Relaxed crystal structures

Er2RhGa3 (Cm), relaxed in r2SCAN+rVV10:
{"group": "Cm", "cell": {"a": 10.213, "b": 4.232, "c": 6.936, "beta": 131.09}, "sites": [["Er", "2a", 0, 0, 0], ["Er", "2a", 0.095, 0, 0.6054], ["Rh", "2a", 0.3882, 0, 0.6091], ["Ga", "2a", 0.383, 0, 0.2115], ["Ga", "2a", 0.7056, 0, 0.0065], ["Ga", "2a", 0.7143, 0, 0.4162]]}

HoRuGa3 (Pm-3m), relaxed in r2SCAN+rVV10:
{"group": "Pm-3m", "cell": {"a": 6.335}, "sites": [["Ho", "3c", 0, 0.5, 0.5], ["Ru", "3d", 0.5, 0, 0], ["Ga", "1b", 0.5, 0.5, 0.5], ["Ga", "8g", 0.2109, 0.2109, 0.2109]]}

LaRuGa3 (Pm-3m), relaxed in r2SCAN+rVV10:
{"group": "Pm-3m", "cell": {"a": 6.557}, "sites": [["La", "3c", 0, 0.5, 0.5], ["Ru", "3d", 0.5, 0, 0], ["Ga", "1b", 0.5, 0.5, 0.5], ["Ga", "8g", 0.2014, 0.2014, 0.2014]]}

LiMgPdGa (F-43m), relaxed in r2SCAN+rVV10:
{"group": "F-43m", "cell": {"a": 6.197}, "sites": [["Li", "4a", 0, 0, 0], ["Mg", "4c", 0.25, 0.25, 0.25], ["Pd", "4b", 0.5, 0.5, 0.5], ["Ga", "4d", 0.75, 0.75, 0.75]]}

CaPtGa4 (Cmcm), relaxed in r2SCAN+rVV10:
{"group": "Cmcm", "cell": {"a": 4.238, "b": 15.416, "c": 6.686}, "sites": [["Ca", "4c", 0, 0.3727, 0.25], ["Pt", "4c", 0, 0.7201, 0.25], ["Ga", "4a", 0, 0, 0], ["Ga", "4c", 0, 0.5599, 0.25], ["Ga", "8f", 0, 0.178, 0.0491]]}

HoRuGa3 (Pm-3m), relaxed in PBEsol:
{"group": "Pm-3m", "cell": {"a": 6.32}, "sites": [["Ho", "3c", 0, 0.5, 0.5], ["Ru", "3d", 0.5, 0, 0], ["Ga", "1b", 0.5, 0.5, 0.5], ["Ga", "8g", 0.2118, 0.2118, 0.2118]]}
